Relaxed structures: R-3m Ba3Nb2O8(0001) on P-3m1 La2O3(0001)

3 cells of Ba3Nb2O8(0001) on 7 of La2O3(0001), with [1-100] along [5-4-10]; the film is strained by −0.2% and −0.2% in the plane and +0.3% along its normal. The learned potential PET-MAD placed the film on the substrate, for up to three pairs of terminations. DFT then relaxed up to 6 Å on each side of the interface, with the rest of the substrate held and the rest of the film rigid, and the same atoms of each slab alone.

The interface (27 Ba, 42 La, 18 Nb and 135 O atoms), relaxed in r2SCAN+rVV10:
222
Lattice="-1.9621 10.1951 0 -7.8482 -6.7967 0 0 0 51.84" pbc="T T F"
O -7.849 -4.535 6.572
O -5.888 -1.136 6.572
O -1.963 -1.136 6.572
O -7.849 2.262 6.572
O -3.925 2.262 6.572
O -5.887 5.66 6.572
O -1.963 5.66 6.572
La -7.851 -2.271 7.2
La -3.927 -2.271 7.2
La -5.889 1.127 7.2
La -1.965 1.127 7.2
La -7.851 4.525 7.2
La -3.927 4.525 7.2
La -1.965 7.924 7.2
O -7.846 -6.79 8.735
O -5.883 -3.392 8.735
O -7.846 0.007 8.735
O -3.921 0.007 8.735
O -5.883 3.405 8.735
O -1.959 3.405 8.735
O -3.921 6.803 8.735
La -7.851 -4.533 10.229
La -5.889 -1.135 10.229
La -1.965 -1.135 10.229
La -7.851 2.263 10.229
La -3.927 2.263 10.229
La -5.889 5.662 10.229
La -1.965 5.662 10.229
O -7.846 -2.265 10.902
O -3.922 -2.265 10.902
O -5.884 1.134 10.902
O -1.96 1.134 10.902
O -7.846 4.532 10.902
O -3.922 4.532 10.902
O -1.96 7.93 10.902
O -7.848 -4.531 12.668
O -5.886 -1.133 12.668
O -1.962 -1.133 12.668
O -7.848 2.266 12.668
O -3.924 2.266 12.668
O -5.886 5.664 12.668
O -1.962 5.664 12.668
La -7.848 -2.266 13.326
La -3.924 -2.266 13.326
La -5.886 1.133 13.326
La -1.962 1.133 13.326
La -7.848 4.531 13.326
La -3.924 4.531 13.326
La -1.962 7.929 13.326
O -5.886 -3.398 14.817
O -7.848 0 14.817
O -3.924 0 14.817
O 0 0 14.817
O -5.886 3.398 14.817
O -1.962 3.398 14.817
O -3.924 6.797 14.817
La -7.848 -4.531 16.307
La -5.886 -1.133 16.307
La -1.962 -1.133 16.307
La -7.848 2.266 16.307
La -3.924 2.266 16.307
La -5.886 5.664 16.307
La -1.962 5.664 16.307
O -7.848 -2.266 16.966
O -3.924 -2.266 16.966
O -5.886 1.133 16.966
O -1.962 1.133 16.966
O -7.848 4.531 16.966
O -3.924 4.531 16.966
O -1.962 7.929 16.966
O -1.928 -1.14 18.725
O -7.871 2.239 18.731
O -1.971 5.7 18.73
O -7.888 -4.505 18.773
O -5.844 -1.105 18.766
O -3.927 2.269 18.802
O -5.888 5.611 18.765
La -3.873 -2.294 19.376
La -7.848 -2.206 19.37
La -1.984 1.096 19.435
La -5.907 1.17 19.447
La -7.891 4.497 19.381
La -3.884 4.537 19.442
La -1.964 7.935 19.466
O -3.805 -0.325 20.931
O -7.703 0.046 20.901
O -0.133 0.092 20.882
O -6.231 3.461 20.95
O -1.737 3.675 20.936
O -3.954 6.66 20.877
O -5.875 -3.39 20.956
La -7.882 -4.4 22.235
La -5.751 -1.16 22.255
La -5.977 5.576 22.272
La -1.99 -1.083 22.499
La -1.958 5.62 22.496
La -7.789 2.276 22.55
O -1.963 7.931 22.864
O -8.007 4.567 23.139
O -3.863 -2.398 23.158
O -7.742 -2.154 23.158
O -1.823 1.172 23.347
O -5.905 1.011 23.358
O -3.999 4.653 23.356
La -3.9 2.287 24.096
Ba -8.004 -5.67 25.508
Ba -6.771 -0.392 25.538
Ba -4.667 6.166 25.531
O -4.096 0.644 25.915
O -8.115 2.246 25.899
O -2.341 2.942 25.891
O -5.183 3.299 25.927
O -1.691 -1.357 26.048
O -1.816 6.021 26.078
O -7.446 5.091 26.312
O -4.508 -2.178 26.433
O -7.544 -2.809 26.461
Nb -6.878 3.397 26.678
Nb -3.327 -0.824 26.755
Nb -1.464 4.328 26.764
O -6.688 0.015 27.999
O -0.461 1.041 27.996
O -4.654 5.759 27.999
Ba -1.812 8.045 28.12
Ba -5.816 -3.454 28.319
Ba -3.92 2.296 28.368
O -6.846 3.126 28.513
O -3.204 -0.515 28.573
O -1.83 4.263 28.575
Nb -6.526 0.023 29.829
Nb -0.637 1.137 29.825
Nb -4.547 5.678 29.828
O -6.244 -1.706 30.446
O -4.282 3.958 30.446
O -2.32 9.622 30.446
O -7.133 -4.549 30.451
O -8.147 0.631 30.452
O -5.171 1.115 30.451
O -2.261 1.764 30.452
O -6.185 6.295 30.452
O -3.209 6.779 30.451
Ba -3.246 -1.117 31.145
Ba -7.17 3.414 31.145
Ba -1.284 4.547 31.145
Ba -5.864 -3.382 32.551
Ba -3.901 2.282 32.551
Ba -1.94 7.946 32.551
O -4.897 -0.619 33.245
O -6.788 1.733 33.242
O -0.902 2.866 33.242
O -8.821 3.912 33.245
O -2.934 5.045 33.245
O -4.826 7.397 33.242
O -7.877 -1.077 33.251
O -1.991 0.056 33.251
O -5.915 4.587 33.251
Nb -6.519 0.014 33.873
Nb -0.633 1.147 33.873
Nb -4.557 5.678 33.873
O -5.867 -3.376 35.12
O -3.905 2.288 35.12
O -1.942 7.952 35.12
Ba -3.25 -1.124 35.417
Ba -7.174 3.407 35.417
Ba -1.288 4.54 35.417
O -6.518 0.023 35.713
O -0.632 1.155 35.713
O -4.556 5.687 35.713
Nb -5.865 -3.384 36.96
Nb -3.903 2.28 36.96
Nb -1.941 7.944 36.96
O -7.493 -2.767 37.589
O -4.517 -2.283 37.589
O -3.628 0.559 37.583
O -8.441 2.248 37.589
O -5.531 2.896 37.589
O -2.555 3.381 37.589
O -7.552 5.091 37.583
O -1.666 6.223 37.583
O -3.569 8.561 37.589
Ba -6.516 0.015 38.282
Ba -0.63 1.148 38.282
Ba -4.554 5.679 38.282
Ba -3.248 -1.116 39.689
Ba -7.172 3.415 39.689
Ba -1.286 4.548 39.689
O -7.223 -4.476 40.389
O -6.134 -1.665 40.379
O -8.167 0.514 40.382
O -5.261 1.188 40.389
O -2.28 1.647 40.382
O -4.172 3.999 40.379
O -6.205 6.178 40.382
O -3.299 6.852 40.389
O -2.21 9.663 40.379
Nb -5.865 -3.384 40.999
Nb -3.903 2.28 40.999
Nb -1.941 7.944 40.999
O -3.235 -1.099 42.223
O -7.159 3.433 42.223
O -1.273 4.565 42.223
Ba -6.522 -0.001 42.626
Ba -0.636 1.132 42.626
Ba -4.56 5.663 42.626
O -5.864 -3.367 42.845
O -3.902 2.297 42.845
O -1.94 7.961 42.845
Nb -3.246 -1.119 44.069
Nb -7.17 3.412 44.069
Nb -1.284 4.545 44.069
O -3.337 -2.859 44.679
O -7.589 -1.461 44.705
O -1.703 -0.328 44.705
O -4.707 -0.178 44.691
O -7.261 1.672 44.679
O -1.375 2.805 44.679
O -5.627 4.203 44.705
O -8.631 4.353 44.691
O -2.745 5.486 44.691
Ba -5.863 -3.393 45.283
Ba -3.901 2.271 45.283
Ba -1.939 7.935 45.283

The strained slab of R-3m Ba3Nb2O8(0001) alone (27 Ba, 18 Nb and 72 O atoms), relaxed in r2SCAN+rVV10:
117
Lattice="-1.9621 10.1951 0 -7.8482 -6.7967 0 0 0 33.6" pbc="T T F"
Ba -6.517 -0.027 6.953
Ba -0.633 1.109 6.952
Ba -4.557 5.639 6.951
O -4.237 -2.525 7.397
O -8.16 2.003 7.402
O -2.275 3.139 7.397
O -3.95 0.443 7.485
O -7.873 4.972 7.474
O -1.988 6.106 7.479
O -5.422 3.246 7.648
O -7.385 -2.418 7.656
O -1.498 -1.283 7.652
Nb -3.274 -1.141 8.146
Nb -7.198 3.391 8.143
Nb -1.315 4.523 8.146
O -6.66 0.08 9.378
O -0.772 1.215 9.377
O -4.699 5.742 9.377
Ba -5.754 -3.404 9.605
Ba -3.795 2.267 9.606
Ba -1.832 7.927 9.605
O -3.537 -1.17 9.975
O -7.459 3.376 9.973
O -1.586 4.501 9.974
Nb -6.525 0.017 11.219
Nb -0.639 1.15 11.219
Nb -4.563 5.681 11.218
O -7.14 -4.55 11.834
O -6.251 -1.707 11.828
O -8.154 0.63 11.834
O -5.178 1.114 11.834
O -2.268 1.763 11.834
O -4.289 3.957 11.828
O -6.192 6.294 11.834
O -3.216 6.778 11.834
O -2.327 9.621 11.828
Ba -3.253 -1.118 12.527
Ba -7.178 3.413 12.527
Ba -1.291 4.546 12.527
Ba -5.871 -3.382 13.934
Ba -3.909 2.282 13.934
Ba -1.947 7.946 13.934
O -7.885 -1.078 14.633
O -4.904 -0.62 14.627
O -1.998 0.055 14.633
O -6.796 1.733 14.624
O -0.909 2.865 14.624
O -8.828 3.912 14.627
O -5.923 4.586 14.633
O -2.942 5.044 14.627
O -4.834 7.397 14.624
Nb -6.526 0.014 15.255
Nb -0.64 1.147 15.255
Nb -4.564 5.678 15.255
O -5.874 -3.376 16.502
O -3.912 2.288 16.502
O -1.95 7.952 16.502
Ba -3.257 -1.125 16.799
Ba -7.181 3.407 16.799
Ba -1.295 4.539 16.799
O -6.525 0.022 17.095
O -0.639 1.155 17.095
O -4.563 5.686 17.095
Nb -5.873 -3.384 18.342
Nb -3.911 2.28 18.342
Nb -1.948 7.944 18.342
O -7.5 -2.768 18.971
O -4.524 -2.284 18.971
O -3.635 0.559 18.965
O -8.448 2.247 18.971
O -5.538 2.896 18.971
O -2.562 3.38 18.971
O -7.559 5.09 18.965
O -1.673 6.223 18.965
O -3.576 8.56 18.971
Ba -6.524 0.015 19.664
Ba -0.637 1.148 19.664
Ba -4.562 5.679 19.664
Ba -3.255 -1.117 21.071
Ba -7.179 3.415 21.071
Ba -1.293 4.547 21.071
O -7.231 -4.476 21.771
O -6.142 -1.666 21.761
O -8.174 0.513 21.765
O -5.269 1.188 21.771
O -2.288 1.646 21.765
O -4.18 3.998 21.761
O -6.212 6.177 21.765
O -3.307 6.852 21.771
O -2.217 9.662 21.761
Nb -5.873 -3.384 22.381
Nb -3.91 2.28 22.381
Nb -1.948 7.944 22.381
O -3.242 -1.099 23.605
O -7.166 3.432 23.605
O -1.28 4.565 23.605
Ba -6.529 -0.002 24.008
Ba -0.643 1.131 24.008
Ba -4.567 5.662 24.008
O -5.871 -3.368 24.227
O -3.909 2.296 24.227
O -1.947 7.96 24.227
Nb -3.253 -1.119 25.452
Nb -7.177 3.412 25.452
Nb -1.291 4.545 25.452
O -3.344 -2.86 26.061
O -7.596 -1.462 26.087
O -1.71 -0.329 26.087
O -4.714 -0.179 26.073
O -7.268 1.671 26.061
O -1.382 2.804 26.061
O -5.635 4.202 26.087
O -8.638 4.352 26.073
O -2.752 5.485 26.073
Ba -5.87 -3.393 26.666
Ba -3.908 2.271 26.666
Ba -1.946 7.935 26.666
